Relaxed point defects in Cu2MgSiS4 (Pmn21)

Each is one defect in a periodic cell, named by the atoms that it adds and removes. Nearby atoms may have rearranged, and its site needn't be the most stable one. Unless it was free, the lattice is the bulk crystal's, which may come from another functional.

S in place of one Mg atom (Cu16Mg7S33Si8, charge -4), loosely relaxed in r2SCAN:
64
Lattice="7.542 6.4062 -6.1705 7.542 -6.4062 -6.1705 -7.542 6.4062 -6.1705" pbc="T T T"
S 7.558 5.596 -16.146
Cu 5.704 4.356 -15.568
Cu 9.466 4.615 -15.375
S 7.812 1.519 -13.342
S 5.641 4.182 -13.287
S 2.148 4.192 -13.233
S 9.603 4.355 -13.145
S 1.946 10.717 -13.097
S 3.813 0.883 -12.968
S 3.842 7.153 -13.04
Si 3.876 5.074 -12.468
Cu 5.784 1.99 -12.426
Mg 7.547 5.424 -12.39
Cu 1.946 2.121 -12.312
Cu 9.68 2.185 -12.309
Cu 1.891 7.805 -12.099
S 1.209 6.101 -10.588
S 11.314 -1.275 -10.363
S 4.079 4.943 -10.375
S 3.831 -1.048 -10.164
S -1.59 8.635 -10.183
S 7.569 -0.934 -10.091
S -1.838 2.037 -10.142
S 5.906 2.11 -10.133
S 9.329 2.125 -10.061
S 1.599 2.328 -10.023
S 1.772 8.965 -10.045
S 7.63 5.524 -9.943
Mg 3.374 7.164 -9.617
Si 0.152 7.511 -9.382
Cu 9.431 -2.126 -9.311
Mg 11.264 0.887 -9.289
Si 7.587 1.065 -9.302
Si -0.056 1.191 -9.308
Mg 3.739 1.222 -9.328
Cu 5.898 4.242 -9.276
Cu 5.689 -2.096 -9.224
Cu 9.42 4.271 -9.196
Cu 0.92 4.387 -9.154
Mg -3.345 7.236 -9.233
Cu -2.303 3.919 -9.097
S -1.077 5.755 -8.718
S 7.567 1.188 -7.242
S -0.014 1.268 -7.158
S 7.567 -5.129 -7.133
S 3.793 7.276 -7.063
S 5.46 4.239 -7.039
S 1.934 4.284 -6.999
S 5.565 -2.051 -6.941
S 3.773 0.967 -6.882
S -2.288 3.979 -6.718
Mg -0.218 5.595 -6.45
Cu 5.577 -4.243 -6.294
Si 3.83 -1.107 -6.272
Cu 5.713 2.051 -6.267
Si 3.708 5.276 -6.337
Mg 7.461 5.431 -6.257
Cu 1.896 2.114 -6.142
Si -3.869 5.24 -6.129
Cu -1.914 1.845 -5.993
S 3.649 -1.251 -4.151
S -1.753 2.074 -3.771
S 1.835 2.064 -3.848
Si 0.05 1.152 -3.105

S in place of one Mg atom (Cu16Mg7S33Si8, charge -1, atomic moments summing to 0.8 μB), loosely relaxed in r2SCAN:
64
Lattice="7.542 6.4062 -6.1705 7.542 -6.4062 -6.1705 -7.542 6.4062 -6.1705" pbc="T T T"
S 7.523 5.504 -16.088
Cu 5.637 4.336 -15.423
Cu 9.38 4.29 -15.41
S 7.564 1.466 -13.183
S 2.211 4.132 -13.166
S 5.577 4.282 -13.136
S 9.561 4.28 -13.133
S 1.997 10.653 -13.104
S 3.839 0.839 -13.041
S 11.332 0.902 -13.001
S 3.727 7.312 -13.007
Cu 1.975 1.933 -12.367
Si 3.876 5.293 -12.378
Mg 7.586 5.46 -12.355
Cu 5.595 2.124 -12.267
Cu 9.537 2.139 -12.268
Cu 1.798 8.462 -12.35
S 0.894 4.974 -11.773
S 3.734 -1.26 -10.204
S 11.276 -1.243 -10.229
S 3.852 5.175 -10.235
S 7.507 -0.856 -10.085
S -1.725 2.146 -10.069
S 1.761 2.081 -10.063
S 5.792 2.178 -10.018
S 9.271 2.175 -10.015
S 1.683 8.517 -10.043
S -1.73 8.577 -10.035
S 7.537 5.532 -9.9
Cu 1.739 4.391 -9.665
Cu 9.308 -2.009 -9.26
Mg 11.304 1.012 -9.304
Si -0.007 1.137 -9.288
Si 7.53 1.14 -9.265
S -0.209 5.522 -9.302
Mg 3.753 7.432 -9.284
Cu 5.68 -2.012 -9.217
Mg 3.813 0.967 -9.232
Cu -2.101 4.211 -9.176
Cu 5.701 4.331 -9.191
Cu 9.39 4.331 -9.214
Si -0.039 7.618 -9.129
S 7.516 1.157 -7.186
S -0.005 1.283 -7.151
S 7.536 -5.119 -7.131
S 2.091 4.255 -7.052
S 5.488 -2.09 -6.966
S -2.12 4.16 -6.88
S 5.513 4.24 -6.918
S 3.743 0.922 -6.795
Mg -0.024 5.484 -6.494
Cu 5.616 -4.218 -6.189
Si 3.791 -1.155 -6.238
Cu 5.686 2.034 -6.182
Si -3.808 5.224 -6.165
Si 3.77 5.261 -6.209
Mg 7.528 5.442 -6.206
Cu -1.93 1.998 -6.104
Cu 1.889 2.137 -6.15
S 3.707 -1.24 -4.079
S 1.715 2.182 -3.862
S -1.732 2.174 -3.845
Mg 3.775 0.987 -3.168
Si -0.008 1.165 -3.095

S in place of one Mg atom (Cu16Mg7S33Si8, charge -3, atomic moments summing to 0.8 μB), relaxed in r2SCAN:
64
Lattice="7.542 6.4062 -6.1705 7.542 -6.4062 -6.1705 -7.542 6.4062 -6.1705" pbc="T T T"
S 7.522 5.573 -16.098
Cu 5.71 4.232 -15.489
Cu 9.438 4.617 -15.296
S 7.689 1.412 -13.349
S 11.349 0.864 -13.167
S 2.128 4.176 -13.246
S 5.603 4.21 -13.197
S 9.599 4.334 -13.068
S 1.952 10.602 -13.062
S 3.772 0.83 -13.031
S 3.798 7.196 -13.018
Cu 5.692 1.986 -12.435
Cu 1.936 2.084 -12.365
Si 3.807 5.111 -12.449
Mg 7.549 5.455 -12.381
Cu 9.586 2.116 -12.348
Cu 1.834 8.233 -12.139
S 1.109 6.276 -10.936
S 11.359 -1.298 -10.305
S 3.936 4.975 -10.298
S 3.798 -1.098 -10.153
S 5.848 2.122 -10.152
S 7.543 -0.922 -10.106
S -1.842 2.087 -10.099
S 9.31 2.128 -10.086
S 1.652 2.215 -10.081
S -1.653 8.469 -10.101
S 7.586 5.511 -9.924
S 1.731 8.947 -9.913
Mg 3.464 7.275 -9.555
Cu 1.62 4.511 -9.502
Si 0.132 7.385 -9.383
Cu 9.409 -2.049 -9.315
Mg 11.258 0.896 -9.285
Si 7.554 1.094 -9.347
Si -0.07 1.194 -9.309
Mg 3.754 1.15 -9.279
Cu 5.801 4.248 -9.265
Cu 5.682 -2.067 -9.188
Cu 9.428 4.252 -9.183
Cu -2.34 4.042 -9.069
S -0.473 5.254 -8.893
S 7.537 1.201 -7.289
S -0.019 1.3 -7.163
S 7.537 -5.148 -7.138
S 5.548 4.222 -6.991
S 2.114 4.258 -7.039
S 5.569 -2.053 -6.902
S 3.77 0.943 -6.836
S -2.257 4.064 -6.748
Mg -0.073 5.471 -6.473
Si 3.81 5.258 -6.279
Cu 5.578 -4.241 -6.244
Si 3.84 -1.121 -6.213
Cu 5.716 2.027 -6.215
Cu 1.902 2.127 -6.185
Mg 7.514 5.427 -6.21
Si -3.879 5.221 -6.115
Cu -1.93 1.91 -6.036
S 3.681 -1.178 -4.059
S 1.684 2.15 -3.898
S -1.808 2.1 -3.79
Si -0.034 1.138 -3.102
Mg 3.808 1.051 -3.15

Cu in place of one S atom (Cu17Mg8S31Si8, charge -1), relaxed in r2SCAN:
64
Lattice="7.542 6.4062 -6.1705 7.542 -6.4062 -6.1705 -7.542 6.4062 -6.1705" pbc="T T T"
S 7.538 5.405 -16.282
Mg 3.823 7.415 -15.455
Cu 5.707 4.323 -15.393
Cu 9.373 4.324 -15.396
S 7.54 1.202 -13.301
S 2.091 4.307 -13.12
S 5.613 4.339 -13.09
S 9.472 4.339 -13.093
S 2.097 10.616 -13.136
S 3.864 0.857 -13.014
S 11.213 0.855 -13.017
S 3.898 7.344 -12.96
Cu 2.006 2.085 -12.433
Si 3.838 5.285 -12.358
Cu 5.683 2.15 -12.322
Cu 9.398 2.152 -12.322
Mg 7.544 5.903 -12.297
Cu 1.956 8.433 -12.333
S 3.76 -1.259 -10.213
S 11.321 -1.258 -10.212
S -1.772 2.129 -10.207
S 1.761 2.126 -10.201
S 3.762 5.139 -10.22
S 5.805 2.149 -10.024
S 9.274 2.15 -10.024
S -1.721 8.537 -10.038
S 1.718 8.537 -10.037
S 7.541 -0.884 -9.927
S -0.002 5.464 -9.889
S 7.54 5.518 -9.83
Si -0.009 1.055 -9.416
Mg 3.713 1.008 -9.283
Si 7.54 1.15 -9.272
Mg 3.741 7.368 -9.284
Si -0.001 7.514 -9.269
Cu 5.672 -1.989 -9.209
Cu 9.41 -1.989 -9.207
Cu -1.866 4.209 -9.231
Cu 1.862 4.208 -9.231
Cu 5.656 4.322 -9.234
Cu 9.424 4.323 -9.235
Cu 0.002 1.648 -7.324
S 7.542 1.246 -7.12
S 7.539 -5.156 -7.047
S 5.445 -2.097 -6.952
S 5.44 4.209 -6.965
S -2.02 4.131 -6.919
S 2.017 4.127 -6.917
S 3.642 0.941 -6.79
Cu 5.527 -4.321 -6.269
Mg 7.539 5.338 -6.341
Si 3.701 -1.117 -6.187
Mg 7.54 -1.015 -6.18
Cu 5.586 2.027 -6.162
Si -3.731 5.225 -6.183
Si 3.726 5.224 -6.183
Mg 0 5.339 -6.223
Cu -1.774 2.01 -5.869
Cu 1.767 2.005 -5.864
S 3.777 -1.268 -4.049
S -1.756 2.184 -3.65
S 1.755 2.184 -3.646
Mg 3.799 0.96 -3.112
Si -0.001 1.144 -2.993

Cu in place of one S atom (Cu17Mg8S31Si8, charge -3), relaxed in r2SCAN:
64
Lattice="7.542 6.4062 -6.1705 7.542 -6.4062 -6.1705 -7.542 6.4062 -6.1705" pbc="T T T"
S 7.53 5.366 -16.304
Cu 5.69 4.332 -15.385
Cu 9.36 4.362 -15.353
S 7.49 1.188 -13.293
S 11.143 0.813 -13.078
S 2.035 4.332 -13.119
S 9.552 4.279 -13.07
S 5.622 4.397 -13.085
S 2.375 10.747 -13.092
S 3.781 7.292 -12.976
S 3.658 1.157 -12.941
Cu 5.617 2.196 -12.36
Si 3.809 5.255 -12.353
Mg 7.728 5.92 -12.384
Cu 9.37 2.102 -12.302
Cu 1.75 2.197 -12.309
Cu 1.991 8.624 -12.321
S -1.832 2.013 -10.363
S 11.311 -1.248 -10.208
S 3.737 5.112 -10.211
S 3.713 -1.168 -10.099
S 1.633 2.125 -10.065
S 5.797 2.158 -10.031
S 9.264 2.185 -10.016
S -1.741 8.534 -10.013
S 1.707 8.572 -10.02
S 7.542 -0.865 -9.924
S 0.018 5.498 -9.927
S 7.559 5.49 -9.87
Cu -1.887 4.104 -9.395
Si -0.162 0.984 -9.328
Mg 11.346 1.024 -9.29
Si 7.533 1.171 -9.275
Mg 3.739 7.371 -9.337
Si -0.008 7.521 -9.264
Cu 9.402 -2.017 -9.217
Cu 5.638 -1.943 -9.209
Mg 3.659 1.063 -9.249
Cu 5.662 4.333 -9.226
Mg -3.758 7.376 -9.17
Cu 1.831 4.226 -9.132
Cu 9.461 4.372 -9.141
Cu -0.07 1.692 -7.274
S -1.371 3.476 -7.305
S 7.485 -5.222 -7.093
S 7.6 1.316 -7.126
S 5.502 -2.125 -6.939
S 5.481 4.24 -6.949
S 3.77 0.927 -6.774
S 1.984 4.125 -6.833
Cu 5.464 -4.399 -6.404
Mg 7.721 5.271 -6.37
Si 3.766 -1.125 -6.182
Mg 7.534 -0.938 -6.192
Si 3.705 5.192 -6.191
Mg -0.345 5.288 -6.237
Cu 5.662 2.069 -6.132
Si -3.322 5.515 -6.098
Cu 1.806 1.804 -5.901
Cu -2.04 1.935 -5.819
S 3.816 -1.245 -4.038
S -1.745 2.194 -3.667
S 1.76 2.17 -3.685
Si 0.018 1.117 -3.04

Cu in place of one S atom (Cu17Mg8S31Si8, charge -2, atomic moments summing to 0.6 μB), loosely relaxed in r2SCAN:
64
Lattice="7.542 6.4062 -6.1705 7.542 -6.4062 -6.1705 -7.542 6.4062 -6.1705" pbc="T T T"
S 7.54 5.394 -16.2
Cu 5.674 4.327 -15.376
Cu 9.376 4.342 -15.327
S 7.487 1.199 -13.294
S 2.029 4.312 -13.132
S 9.558 4.268 -13.053
S 5.602 4.394 -13.087
S 2.323 10.759 -13.084
S 11.165 0.821 -13.046
S 3.725 7.281 -13.003
S 3.654 1.155 -12.943
Mg 7.699 5.855 -12.452
Mg 0.161 11.702 -12.455
Cu 5.613 2.193 -12.36
Si 3.789 5.252 -12.354
Cu 9.365 2.088 -12.29
Cu 1.739 2.181 -12.328
Cu 1.955 8.629 -12.319
S -1.774 1.986 -10.276
S 11.307 -1.27 -10.216
S 3.75 5.119 -10.214
S 3.707 -1.182 -10.098
S 1.664 2.139 -10.067
S 5.812 2.168 -10.037
S 9.262 2.183 -10.008
S -1.75 8.538 -10.014
S 1.7 8.574 -10.017
S 7.528 -0.876 -9.908
S 0.021 5.504 -9.936
S 7.56 5.493 -9.94
Cu -1.85 4.129 -9.406
Si -0.061 1.02 -9.292
Mg 11.329 1 -9.31
Mg 3.709 1.053 -9.281
Si 7.534 1.165 -9.269
Mg 3.718 7.365 -9.311
Si -0.015 7.527 -9.264
Cu 5.628 -1.979 -9.201
Cu 9.393 -2.041 -9.233
Cu 1.849 4.261 -9.161
Cu 5.682 4.341 -9.23
Mg -3.774 7.384 -9.175
Cu 9.442 4.377 -9.143
S -1.366 3.512 -7.294
Cu -0.065 1.752 -7.22
S 7.481 -5.232 -7.12
S 7.58 1.305 -7.122
S 5.506 -2.165 -6.923
S 1.989 4.158 -6.867
S 5.501 4.249 -6.949
S 3.799 0.888 -6.808
Cu 5.496 -4.414 -6.334
Si 3.778 -1.157 -6.163
Mg 7.535 -0.949 -6.204
Si 3.726 5.194 -6.192
Mg -0.348 5.326 -6.211
Cu 5.657 2.08 -6.13
Si -3.367 5.503 -6.101
Cu 1.96 1.899 -5.965
Cu -2.154 1.987 -5.865
S 3.821 -1.251 -4.021
S 1.723 2.155 -3.751
S -1.764 2.17 -3.709
Si -0.009 1.096 -3.069

Cu in place of one Mg atom (Cu17Mg7S32Si8, charge -1), relaxed in r2SCAN:
64
Lattice="7.542 6.4062 -6.1705 7.542 -6.4062 -6.1705 -7.542 6.4062 -6.1705" pbc="T T T"
S 7.545 5.505 -16.072
Cu 5.669 4.323 -15.39
Cu 9.422 4.322 -15.391
S 7.546 1.253 -13.324
S 5.459 4.245 -13.112
S 9.631 4.243 -13.114
S 1.941 4.318 -13.071
S 2.047 10.649 -13.117
S 3.759 0.901 -12.991
S 11.332 0.901 -12.991
S 3.772 7.308 -12.991
Si 3.707 5.258 -12.358
Mg 7.546 5.377 -12.39
Cu 1.899 2.139 -12.32
Cu 5.643 2.071 -12.314
Cu 9.448 2.07 -12.313
Cu 0.002 5.451 -12.308
Cu 1.871 8.467 -12.331
S 3.783 -1.252 -10.213
S 11.307 -1.254 -10.213
S 3.766 5.151 -10.212
S 5.829 2.143 -10.028
S 9.263 2.144 -10.026
S -1.723 2.157 -10.024
S 1.727 2.156 -10.023
S 0.002 5.512 -9.997
S -1.722 8.567 -10.042
S 1.726 8.564 -10.04
S 7.544 -0.908 -9.941
S 7.544 5.506 -9.92
Mg 3.78 0.997 -9.276
Mg 11.31 0.995 -9.276
Si 0.002 1.144 -9.267
Mg 3.762 7.399 -9.29
Si 0.001 7.515 -9.304
Cu 5.68 -2.07 -9.177
Cu 9.409 -2.07 -9.18
Si 7.546 1.111 -9.23
Cu 5.671 4.318 -9.233
Cu 9.418 4.321 -9.234
Cu -1.834 4.351 -9.232
Cu 1.835 4.356 -9.233
S 7.547 -5.171 -7.128
S 7.546 1.144 -7.109
S 0.004 1.236 -7.124
S 2.052 4.25 -6.952
S 5.605 -2.088 -6.899
S 5.502 4.243 -6.945
S -2.044 4.251 -6.95
S 3.777 0.901 -6.821
Cu 5.656 -4.271 -6.152
Si 3.839 -1.149 -6.188
Cu 5.677 2.058 -6.162
Si -3.771 5.264 -6.184
Si 3.777 5.263 -6.183
Mg 0.004 5.422 -6.218
Mg 7.545 5.398 -6.196
Cu -1.898 2.078 -6.134
Cu 1.906 2.076 -6.133
S 3.782 -1.254 -4.042
S -1.724 2.16 -3.849
S 1.729 2.159 -3.848
Mg 3.786 0.994 -3.121
Si 0.003 1.139 -3.096

Cu in place of one Si atom (Cu17Mg8S32Si7, charge -3), relaxed in r2SCAN:
64
Lattice="7.542 6.4062 -6.1705 7.542 -6.4062 -6.1705 -7.542 6.4062 -6.1705" pbc="T T T"
S 7.541 5.327 -16.062
Mg 3.879 7.445 -15.483
Cu 5.68 4.265 -15.417
Cu 9.405 4.272 -15.415
S 7.544 1.229 -13.3
S 5.488 4.242 -13.121
S 9.597 4.241 -13.122
S 2.048 4.296 -13.136
S 2.033 10.671 -13.123
S 3.78 0.891 -13.018
S 11.307 0.89 -13.018
S 3.788 7.322 -13
Mg 7.543 5.524 -12.463
Si 3.784 5.288 -12.366
Cu 1.944 2.124 -12.297
Cu 5.639 2.078 -12.306
Cu 9.449 2.077 -12.306
Mg 0.001 5.372 -12.303
Cu 1.905 8.484 -12.334
Mg 0.001 11.837 -12.217
S 3.763 -1.244 -10.219
S 11.322 -1.245 -10.219
S 3.807 5.195 -10.233
S -1.82 2.219 -10.083
S 1.817 2.216 -10.081
S 7.542 -0.892 -9.961
S 5.815 2.141 -10.021
S 9.27 2.141 -10.02
S -1.734 8.49 -10.048
S 1.734 8.491 -10.047
S 0 5.461 -9.851
S 7.541 5.516 -9.932
Mg 3.664 1.04 -9.312
Cu -0.005 1.095 -9.265
Si 7.542 1.134 -9.283
Mg 3.78 7.4 -9.284
Si 0 7.507 -9.277
Cu 5.673 -2.027 -9.234
Cu 9.411 -2.027 -9.236
Cu -1.927 4.289 -9.236
Cu 1.924 4.288 -9.239
Cu 5.686 4.324 -9.235
Cu 9.397 4.325 -9.236
S 7.543 -5.156 -7.1
S 7.543 1.212 -7.137
S 5.495 -2.108 -6.964
S 0 1.319 -7.003
S 5.511 4.265 -6.952
S -2.075 4.228 -6.941
S 2.076 4.229 -6.942
S 3.754 0.916 -6.83
Mg 0 5.348 -6.265
Si 3.758 -1.118 -6.194
Cu 5.638 2.076 -6.166
Si -3.772 5.266 -6.184
Si 3.773 5.265 -6.185
Cu 5.609 -4.286 -6.129
Cu -1.867 2.066 -6.051
Cu 1.868 2.068 -6.053
S 3.736 -1.21 -4.061
S -1.733 2.182 -3.782
S 1.732 2.182 -3.783
Mg 3.761 0.995 -3.113
Si 0 1.135 -3.056

Cu in place of one Si atom (Cu17Mg8S32Si7, charge -2, atomic moments summing to 0.9 μB), relaxed in r2SCAN:
64
Lattice="7.542 6.4062 -6.1705 7.542 -6.4062 -6.1705 -7.542 6.4062 -6.1705" pbc="T T T"
S 7.541 5.402 -16.127
Cu 5.709 4.301 -15.434
Cu 9.374 4.303 -15.434
S 7.543 1.227 -13.3
S 2.051 4.28 -13.127
S 5.501 4.252 -13.127
S 9.585 4.252 -13.129
S 2.043 10.659 -13.127
S 3.784 0.888 -13.016
S 11.301 0.889 -13.016
S 3.783 7.318 -12.988
Si 3.784 5.28 -12.365
Mg 7.543 5.524 -12.428
Cu 1.943 2.111 -12.29
Cu 5.641 2.082 -12.314
Cu 9.444 2.083 -12.314
Mg 0 5.38 -12.325
Cu 1.902 8.482 -12.326
Mg 0 11.825 -12.308
S 3.766 -1.251 -10.218
S 11.319 -1.251 -10.217
S 3.79 5.179 -10.227
S -1.851 2.167 -10.065
S 1.851 2.167 -10.066
S 5.827 2.154 -10.031
S 9.258 2.154 -10.03
S -1.721 8.519 -10.041
S 1.721 8.519 -10.04
S 7.542 -0.894 -9.944
S 0.001 5.454 -9.867
S 7.542 5.52 -9.918
Mg 3.737 1.023 -9.296
Mg 11.348 1.021 -9.295
Si 7.543 1.137 -9.281
Mg 3.776 7.402 -9.286
Si 0 7.505 -9.27
Cu 5.672 -2.033 -9.227
Cu 9.411 -2.033 -9.228
Cu 0 1.13 -9.237
Cu -1.921 4.259 -9.24
Cu 1.921 4.259 -9.24
Cu 5.682 4.33 -9.237
Cu 9.402 4.33 -9.237
S 7.543 -5.145 -7.101
S 7.543 1.221 -7.137
S 5.491 -2.127 -6.956
S 0.001 1.34 -6.992
S 5.499 4.253 -6.956
S -2.068 4.233 -6.94
S 2.069 4.234 -6.941
S 3.76 0.912 -6.818
Si 3.758 -1.126 -6.194
Cu 5.641 2.075 -6.157
Si -3.773 5.264 -6.184
Si 3.773 5.265 -6.184
Mg 0 5.359 -6.241
Cu 5.603 -4.298 -6.12
Cu -1.882 2.073 -6.061
Cu 1.883 2.075 -6.061
S 3.753 -1.229 -4.056
S -1.735 2.18 -3.787
S 1.736 2.18 -3.787
Mg 3.767 0.994 -3.116
Si 0 1.143 -3.058

Mg in place of one S atom (Cu16Mg9S31Si8, charge +2), relaxed in r2SCAN:
64
Lattice="7.542 6.4062 -6.1705 7.542 -6.4062 -6.1705 -7.542 6.4062 -6.1705" pbc="T T T"
S 7.54 5.563 -16.141
Cu 5.725 4.374 -15.427
Cu 9.356 4.377 -15.427
S 7.54 1.293 -13.321
S 2.035 10.69 -13.164
S 2.107 4.271 -13.126
S 5.646 4.4 -13.108
S 9.432 4.4 -13.108
S 3.785 7.324 -13.082
S 3.703 0.937 -13.016
S 11.376 0.935 -13.016
Mg 7.538 6.326 -12.826
Cu 5.555 2.068 -12.436
Cu 9.525 2.068 -12.436
Si 3.809 5.302 -12.352
Cu 1.855 2.131 -12.27
Cu 1.938 8.52 -12.348
Mg 7.54 3.538 -11.516
S 3.748 -1.218 -10.239
S 11.334 -1.217 -10.239
S 3.79 5.2 -10.228
S 5.853 2.218 -10.071
S 9.226 2.218 -10.071
S 7.539 5.647 -10.128
S -1.734 8.611 -10.057
S 1.731 8.612 -10.056
S -1.682 2.206 -10
S 1.679 2.205 -9.998
S 7.54 -0.879 -9.904
S -0.002 5.552 -9.917
Mg 3.702 1.048 -9.383
Mg 11.378 1.05 -9.384
Cu -1.879 4.37 -9.262
Cu 1.876 4.37 -9.262
Cu 5.728 4.443 -9.259
Cu 9.351 4.443 -9.26
Mg 3.765 7.45 -9.304
Si -0.002 7.596 -9.332
Cu 5.642 -1.998 -9.218
Cu 9.44 -1.999 -9.218
Si 7.539 1.128 -9.237
Si -0.002 1.146 -9.07
S 7.54 -5.11 -7.178
S 7.541 1.272 -7.118
S 5.433 -2.134 -6.955
S -2.045 4.303 -6.979
S 2.039 4.303 -6.979
S 5.506 4.284 -6.992
S 3.753 0.917 -6.909
Si 3.729 -1.106 -6.182
Mg 7.541 -1.016 -6.21
Cu 5.602 2.113 -6.178
Si -3.789 5.296 -6.206
Si 3.786 5.293 -6.206
Mg -0.003 5.436 -6.198
Mg 7.542 5.46 -6.22
Cu 5.682 -4.275 -6.101
Cu -2.232 2.25 -6.036
Cu 2.228 2.25 -6.036
S 3.749 -1.207 -4.058
S -1.735 2.246 -3.87
S 1.729 2.245 -3.869
Mg 3.773 1.044 -3.134
Si -0.003 1.245 -3.126

Mg in place of one S atom (Cu16Mg9S31Si8, charge -2), loosely relaxed in r2SCAN:
64
Lattice="7.542 6.4062 -6.1705 7.542 -6.4062 -6.1705 -7.542 6.4062 -6.1705" pbc="T T T"
S 7.486 5.475 -15.995
Cu 9.45 4.507 -15.358
Cu 5.666 4.242 -15.303
S 1.968 4.299 -13.255
S 7.499 1.586 -13.203
S 9.624 4.295 -13.086
S 1.986 10.728 -13.149
S 3.74 0.947 -13.048
S 11.303 0.879 -13.002
S 5.36 4.306 -13.022
S 3.703 7.368 -12.94
Cu 1.879 2.155 -12.432
Mg 7.496 5.325 -12.393
Cu 9.49 2.083 -12.26
Si 3.603 5.313 -12.33
Cu 1.806 8.563 -12.297
Mg 0.024 11.879 -12.279
Cu 5.527 2.137 -12.232
Mg -0.013 5.387 -12.129
S 3.813 -1.218 -10.254
S 7.525 -0.807 -10.174
S 1.756 1.904 -10.151
S 3.353 5.163 -10.198
S 11.35 -1.273 -10.145
S -1.859 1.961 -10.141
S 5.759 2.226 -9.977
S 9.251 2.212 -9.996
S -1.627 8.517 -9.986
S 1.762 8.811 -10.024
S 7.43 5.5 -9.932
Cu 0.778 5.459 -9.742
Mg -1.359 4.307 -9.53
Cu 9.311 -2.011 -9.354
Cu 5.765 -2.025 -9.327
Si 7.506 1.142 -9.31
Si -0.052 1.159 -9.291
Cu 9.379 4.418 -9.27
Mg 3.627 7.419 -9.311
Mg 11.188 0.94 -9.209
Mg 3.803 0.962 -9.24
Cu 5.418 4.437 -9.238
Si 0.213 7.497 -9.188
Cu 0.95 3.41 -8.574
S 7.508 -5.14 -7.178
S 7.534 1.176 -7.172
S -0.071 1.195 -7.128
S 5.493 -2.102 -7.041
S -2.108 4.329 -7.027
S 5.602 4.279 -6.934
Mg 0.111 5.552 -6.878
S 3.787 0.955 -6.786
S 2.19 4.254 -6.829
Cu 5.594 -4.275 -6.262
Si 3.806 -1.098 -6.206
Cu 1.824 2.094 -6.216
Cu -1.918 2.179 -6.185
Si -3.813 5.315 -6.219
Cu 5.726 2.095 -6.087
Si 3.89 5.256 -6.114
S 3.83 -1.23 -4.051
S 1.679 2.145 -3.897
S -1.784 2.16 -3.88
Mg 3.81 1.071 -3.17
Si -0.055 1.144 -3.144

Mg in place of one S atom (Cu16Mg9S31Si8, charge -4), loosely relaxed in r2SCAN:
64
Lattice="7.542 6.4062 -6.1705 7.542 -6.4062 -6.1705 -7.542 6.4062 -6.1705" pbc="T T T"
S 7.51 5.724 -15.89
Cu 5.721 4.42 -15.353
Cu 9.424 4.655 -15.366
S 7.493 1.614 -13.276
S 1.944 4.326 -13.26
S 11.211 0.777 -13.081
S 3.825 0.88 -13.137
S 5.31 4.286 -13.075
S 9.669 4.267 -13.098
S 1.992 10.762 -13.117
S 3.691 7.38 -12.954
Cu 1.985 2.148 -12.507
Cu 5.536 2.133 -12.266
Cu 9.479 2.05 -12.297
Mg 7.48 5.077 -12.255
Si 3.595 5.327 -12.349
Cu 1.807 8.58 -12.308
Mg -0.027 5.427 -12.143
Mg 0.023 11.936 -12.134
S 3.858 -1.226 -10.267
S 1.992 1.975 -10.284
S 11.3 -1.313 -10.195
S 7.522 -0.783 -10.197
S -2.073 1.96 -10.195
S 3.367 5.204 -10.223
S 5.763 2.236 -10.01
S 9.244 2.218 -10.027
S -1.637 8.655 -10.018
S 1.754 8.948 -10.039
S 7.434 5.435 -9.806
Cu 0.737 5.565 -9.806
Mg -1.34 4.171 -9.539
Mg 3.545 7.451 -9.362
Cu 5.8 -2.018 -9.308
Cu 9.267 -1.982 -9.347
Mg 3.812 0.973 -9.263
Si 7.5 1.163 -9.343
Si 0.204 7.59 -9.317
Mg 11.141 0.902 -9.232
Cu 5.373 4.425 -9.228
Cu 9.435 4.4 -9.24
Si -0.059 1.512 -9.003
Cu 1.022 3.495 -8.806
S 7.531 1.198 -7.203
Mg 0.194 5.545 -7.151
S 7.504 -5.129 -7.109
S 5.512 -2.133 -7.027
S -2.054 4.232 -7.001
S 5.595 4.304 -6.919
S -0.083 0.923 -6.764
S 3.804 0.927 -6.783
S 2.136 4.028 -6.807
Cu 5.492 -4.347 -6.28
Si 3.831 -1.118 -6.2
Si 3.787 5.16 -6.169
Si -3.742 5.278 -6.236
Cu -1.892 2.095 -6.081
Cu 5.714 2.114 -6.118
Cu 1.819 1.891 -6.013
S 3.852 -1.21 -4.044
S -1.803 2.138 -3.784
S 1.669 2.125 -3.765
Mg 3.855 1.094 -3.232
Si -0.075 1.097 -3.065
